Relaxed structures from a DFT study of H at the (11-21)[1-100] symmetric tilt grain boundary in hcp Ru

They can include metastable forms and reference structures, such as a clean host or a free molecule. Learned potentials proposed many of the starting structures, and made any amorphous part.

A bicrystal and its third vector (HRu160), relaxed in r2SCAN:
161
Lattice="9.3673 0 -0.0001 -4.6836 8.9433 0.0016 -0.0002 0.0045 25.9061" pbc="T T T"
Ru 2.341 2.515 0
Ru 7.024 2.516 0
Ru -0.001 6.987 0
Ru 4.682 6.987 -0.001
Ru 1.028 0.376 0.725
Ru 5.712 0.377 0.725
Ru -1.313 4.848 0.725
Ru 3.371 4.848 0.725
Ru 0.157 2.824 1.338
Ru 4.841 2.824 1.338
Ru -2.185 7.296 1.338
Ru 2.499 7.295 1.338
Ru 3.349 0.807 1.945
Ru 8.033 0.806 1.945
Ru 1.007 5.278 1.945
Ru 5.691 5.278 1.945
Ru 2.496 3.226 2.608
Ru 7.18 3.225 2.608
Ru 0.155 7.697 2.608
Ru 4.838 7.697 2.608
Ru 0.969 1.2 3.249
Ru 5.653 1.201 3.249
Ru -1.373 5.672 3.249
Ru 3.311 5.672 3.249
Ru 0.186 3.653 3.888
Ru 4.87 3.653 3.888
Ru -2.156 8.125 3.887
Ru 2.528 8.124 3.888
Ru 3.307 1.622 4.541
Ru 7.991 1.622 4.541
Ru 0.965 6.095 4.54
Ru 5.649 6.094 4.541
Ru 2.525 4.065 5.191
Ru 7.209 4.064 5.191
Ru 0.184 8.536 5.19
Ru 4.867 8.536 5.192
Ru 0.967 2.033 5.835
Ru 5.65 2.033 5.836
Ru -1.375 6.504 5.833
Ru 3.308 6.505 5.835
Ru 0.18 4.471 6.473
Ru 4.863 4.47 6.473
Ru -2.162 8.942 6.474
Ru 2.522 8.942 6.473
Ru 3.308 2.437 7.109
Ru 7.993 2.434 7.111
Ru 0.967 6.91 7.111
Ru 5.651 6.907 7.11
Ru 0.186 0.403 7.754
Ru 4.867 0.406 7.759
Ru -2.158 4.875 7.753
Ru 2.525 4.876 7.754
Ru 0.965 2.846 8.405
Ru 5.65 2.849 8.403
Ru -1.377 7.317 8.404
Ru 3.306 7.318 8.402
Ru 2.528 0.819 9.05
Ru 7.207 0.814 9.059
Ru 0.185 5.288 9.057
Ru 4.872 5.288 9.061
Ru -1.373 3.27 9.694
Ru 3.31 3.272 9.694
Ru -3.708 7.739 9.701
Ru 0.972 7.735 9.697
Ru 0.151 1.245 10.342
Ru 4.856 1.254 10.317
Ru -2.187 5.7 10.339
Ru 2.497 5.717 10.334
Ru 1.004 3.672 10.997
Ru 5.695 3.658 11.011
Ru -1.358 8.098 10.977
Ru 3.355 8.131 10.998
Ru 7.206 1.643 11.609
Ru 2.455 1.664 11.606
Ru 0.162 6.113 11.618
Ru 4.842 6.109 11.615
H 4.05 0.554 12.002
Ru -1.313 4.091 12.228
Ru 3.359 4.096 12.222
Ru -3.672 8.554 12.228
Ru 1.077 8.56 12.252
Ru 0.023 1.957 12.942
Ru 4.664 1.995 13.003
Ru -2.34 6.428 12.952
Ru 2.35 6.421 12.954
Ru 1.312 4.1 13.683
Ru 6 4.11 13.683
Ru -1.034 8.551 13.712
Ru 3.634 8.579 13.67
Ru 2.189 1.659 14.304
Ru 6.86 1.658 14.298
Ru -0.159 6.118 14.301
Ru 4.525 6.132 14.298
Ru -1.009 3.67 14.902
Ru 3.675 3.677 14.912
Ru -3.351 8.147 14.905
Ru 1.328 8.141 14.907
Ru -0.161 1.251 15.565
Ru 4.53 1.258 15.575
Ru -2.496 5.725 15.567
Ru 2.185 5.726 15.571
Ru 1.37 3.278 16.207
Ru 6.056 3.283 16.211
Ru -0.97 7.752 16.21
Ru 3.711 7.751 16.209
Ru 6.838 0.826 16.846
Ru -0.189 5.299 16.849
Ru 4.496 5.301 16.849
Ru 2.152 0.827 16.85
Ru -0.966 2.856 17.501
Ru 3.717 2.858 17.503
Ru -3.309 7.33 17.501
Ru 1.374 7.329 17.506
Ru -0.186 0.415 18.15
Ru 4.497 0.414 18.156
Ru -2.527 4.887 18.152
Ru 2.156 4.887 18.151
Ru 1.372 2.446 18.796
Ru 6.056 2.446 18.796
Ru -0.969 6.917 18.799
Ru 3.714 6.919 18.795
Ru 2.161 0.01 19.434
Ru 6.844 0.01 19.434
Ru -0.181 4.481 19.434
Ru 4.502 4.482 19.434
Ru -0.969 2.044 20.07
Ru 3.715 2.044 20.072
Ru -3.311 6.516 20.071
Ru 1.373 6.515 20.071
Ru 2.156 4.076 20.715
Ru 6.84 4.076 20.715
Ru -0.186 8.547 20.716
Ru 4.498 8.548 20.715
Ru 1.374 1.634 21.365
Ru 6.058 1.634 21.365
Ru -0.968 6.105 21.366
Ru 3.716 6.105 21.365
Ru -0.188 3.664 22.018
Ru 4.495 3.664 22.019
Ru -2.531 8.136 22.019
Ru 2.154 8.135 22.018
Ru 3.713 1.211 22.658
Ru 8.397 1.211 22.657
Ru 1.371 5.683 22.657
Ru 6.055 5.683 22.658
Ru 2.185 3.236 23.298
Ru 6.869 3.236 23.298
Ru -0.157 7.708 23.298
Ru 4.527 7.708 23.299
Ru 1.332 0.817 23.962
Ru 6.016 0.817 23.961
Ru -1.01 5.289 23.96
Ru 3.674 5.289 23.961
Ru -0.16 2.836 24.568
Ru 4.525 2.835 24.568
Ru -2.501 7.307 24.569
Ru 2.183 7.307 24.568
Ru 3.654 0.387 25.181
Ru 8.337 0.387 25.181
Ru 1.311 4.858 25.181
Ru 5.995 4.859 25.181

A bicrystal and its third vector (HRu80), relaxed in r2SCAN:
81
Lattice="7.0255 -4.4716 0.0026 2.3418 4.4716 -0.0017 0.0025 -0.011 25.926" pbc="T T T"
Ru 1.086 0.306 0.698
Ru 5.769 0.306 0.699
Ru 7.188 -1.758 1.374
Ru 4.848 2.715 1.371
Ru 3.351 0.707 1.952
Ru 8.035 0.705 1.952
Ru 4.837 -1.335 2.604
Ru 2.495 3.137 2.603
Ru 0.989 1.094 3.257
Ru 5.673 1.094 3.256
Ru 2.539 -0.919 3.891
Ru 7.223 -0.92 3.893
Ru 5.658 -2.947 4.541
Ru 3.316 1.524 4.54
Ru 4.878 -0.507 5.192
Ru 2.536 3.967 5.193
Ru 8.002 -2.536 5.843
Ru 5.66 1.935 5.839
Ru 2.534 -0.098 6.48
Ru 7.217 -0.097 6.48
Ru 5.664 -2.133 7.118
Ru 3.322 2.339 7.113
Ru 0.195 0.305 7.757
Ru 4.878 0.307 7.76
Ru 3.319 -1.723 8.406
Ru 8 -1.726 8.405
Ru 2.537 0.721 9.051
Ru 7.218 0.713 9.057
Ru 5.661 -1.315 9.706
Ru 3.321 3.165 9.707
Ru 7.202 -3.323 10.345
Ru 4.88 1.145 10.321
Ru 3.344 -0.931 10.981
Ru 8.045 -0.894 10.999
Ru 2.462 1.551 11.647
Ru 4.864 -2.938 11.655
H 4.059 0.498 12.003
Ru 0.987 -0.484 12.236
Ru 5.741 -0.489 12.259
Ru 7.122 -2.562 12.918
Ru 4.759 1.954 12.958
Ru 3.62 -0.336 13.717
Ru 8.274 -0.324 13.665
Ru 2.181 1.739 14.347
Ru 4.523 -2.74 14.353
Ru 1.339 -0.727 14.927
Ru 6.015 -0.729 14.933
Ru 6.875 -3.159 15.581
Ru 4.538 1.32 15.59
Ru 3.702 -1.111 16.239
Ru 8.384 -1.117 16.235
Ru 2.149 0.901 16.868
Ru 6.834 0.899 16.869
Ru 6.058 -1.545 17.524
Ru 3.715 2.928 17.52
Ru 6.836 -3.986 18.172
Ru 4.495 0.484 18.175
Ru 3.712 -1.957 18.825
Ru 1.37 2.516 18.816
Ru 2.157 0.078 19.46
Ru 6.84 0.077 19.461
Ru 6.052 -2.359 20.096
Ru 3.71 2.114 20.095
Ru 4.495 -0.326 20.739
Ru 9.179 -0.325 20.737
Ru 1.371 1.705 21.383
Ru 6.054 1.705 21.384
Ru 2.151 -0.736 22.038
Ru 6.835 -0.737 22.038
Ru 6.058 -3.181 22.687
Ru 3.716 1.291 22.686
Ru 4.508 -1.167 23.32
Ru 2.166 3.305 23.319
Ru 1.33 0.876 23.973
Ru 6.014 0.877 23.973
Ru 6.87 -1.554 24.626
Ru 4.528 2.917 24.623
Ru 3.682 0.454 25.204
Ru 8.365 0.454 25.204
Ru 4.603 -1.942 25.88
Ru 2.26 2.53 25.877
